Relaxed point defects in Sc2Mo3O12 (P2/c)

Each is one defect in a periodic cell, named by the atoms that it adds and removes. Nearby atoms may have rearranged, and its site needn't be the most stable one. Unless it was free, the lattice is the bulk crystal's, which may come from another functional.

One Mo vacancy (Mo23O96Sc16), relaxed in r2SCAN:
135
Lattice="9.6559 -5.7584 0.1599 9.6559 5.7584 0.1599 19.2975 0 15.1557" pbc="T T T"
O 3.801 -0.593 0.412
O 8.616 -0.581 0.439
O 18.146 -0.805 0.497
O 13.482 -0.562 0.542
O 8.315 -3.432 0.604
O 8.321 2.14 0.665
O 13.163 2.175 0.722
O 13.081 -3.569 0.77
O 10.368 -4.256 1.141
O 9.084 -4.359 1.44
Sc 7.273 -1.796 1.437
Sc 12.159 -1.705 1.41
Mo 4.698 1.113 1.387
Mo 9.609 1.101 1.446
Mo 14.439 1.139 1.541
Sc 12.077 3.924 1.46
Sc 16.907 -1.888 1.679
O 15.526 -3.484 2.118
O 10.727 2.285 2.053
O 15.571 2.312 2.131
O 5.876 -0.554 2.298
O 10.723 -0.613 2.33
O 15.544 -0.546 2.428
O 20.473 -0.674 2.686
O 8.702 0.595 2.911
O 13.491 -5.123 3.021
O 13.518 0.654 2.995
O 8.494 -2.098 3.099
O 13.275 -2.028 3.149
O 13.299 3.705 3.172
O 18.106 -1.771 3.327
Mo 9.644 -1.029 3.881
Mo 14.45 -0.997 3.956
Mo 14.473 4.732 3.968
Mo 19.519 -1.04 4.137
O 10.828 -2.094 4.626
O 15.623 -2.06 4.715
O 15.637 3.681 4.758
O 15.425 -5.155 4.94
O 20.493 -2.236 4.939
O 10.609 0.584 4.855
O 15.438 0.613 4.937
O 20.177 0.614 4.931
O 8.568 -0.609 5.409
O 13.385 -0.585 5.487
O 18.254 -0.564 5.673
O 23.04 -0.592 5.664
O 13.379 -3.497 5.805
O 13.41 2.26 5.85
O 18.215 -3.521 5.892
O 18.179 2.283 5.885
Sc 12.03 -1.87 6.322
Sc 16.881 -1.853 6.383
Mo 14.56 1.085 6.419
Sc 16.843 3.925 6.443
Mo 19.368 -4.683 6.481
Mo 19.253 1.079 6.497
Sc 21.736 -1.869 6.573
Mo 24.173 1.088 6.557
O 15.789 -3.627 7.192
O 15.814 2.131 7.232
O 20.606 2.088 7.232
O 20.634 -3.658 7.309
O 10.666 -0.667 7.286
O 15.498 -0.654 7.364
O 20.348 -0.654 7.478
O 25.151 -0.636 7.556
O 13.461 0.61 7.977
O 18.276 0.649 8.062
O 23.101 0.612 8.132
O 17.991 -2.161 8.202
O 27.934 0.604 8.207
O 17.968 3.599 8.227
O 22.828 -2.166 8.347
O 22.797 3.603 8.293
Mo 14.413 -1.109 8.944
Mo 19.277 -1.154 9.033
Mo 19.245 4.638 9.029
Sc 21.749 -3.957 9.101
Mo 24.086 -1.096 9.141
Sc 21.729 1.83 9.053
Sc 26.565 1.843 9.142
Sc 16.916 1.869 9.085
O 20.403 -2.334 9.628
O 20.378 3.44 9.585
O 25.235 -2.263 9.73
O 25.217 3.477 9.681
O 15.548 0.576 9.845
O 20.409 0.545 9.929
O 25.206 0.585 10.009
O 30.04 0.537 10.084
O 18.38 -0.685 10.485
O 23.183 -0.615 10.601
O 23.18 5.136 10.575
O 28.011 -0.657 10.663
O 18.127 1.948 10.738
O 22.952 2.067 10.743
O 22.963 -3.681 10.762
O 27.788 2.018 10.814
Mo 24.133 -4.73 11.541
Mo 19.388 0.945 11.494
Mo 24.126 1.036 11.542
Mo 28.966 0.994 11.615
O 20.475 2.116 12.22
O 25.305 -3.688 12.319
O 25.303 2.081 12.322
O 30.145 2.05 12.372
O 25.097 -0.589 12.521
O 20.248 -0.548 12.482
O 25.122 5.151 12.5
O 29.915 -0.615 12.588
O 18.202 0.535 13.023
O 23.054 0.622 13.072
O 27.881 0.574 13.151
O 32.721 0.608 13.227
O 27.892 3.386 13.345
O 27.865 -2.257 13.436
O 23.043 -2.23 13.413
O 23.058 3.548 13.415
Sc 21.711 1.94 13.87
Sc 26.563 -3.927 14.002
Mo 24.202 -1.064 13.988
Mo 28.985 -1.084 14.042
Sc 26.511 1.831 14.012
Mo 33.903 -1.059 14.133
Sc 31.349 1.893 14.064
Mo 28.859 4.617 14.085
O 25.459 -2.11 14.789
O 25.457 3.619 14.786
O 30.275 -2.093 14.875
O 20.356 0.753 14.879
O 30.239 3.637 14.851
O 25.116 0.663 14.965
O 29.999 0.664 15.044
O 34.81 0.659 15.113
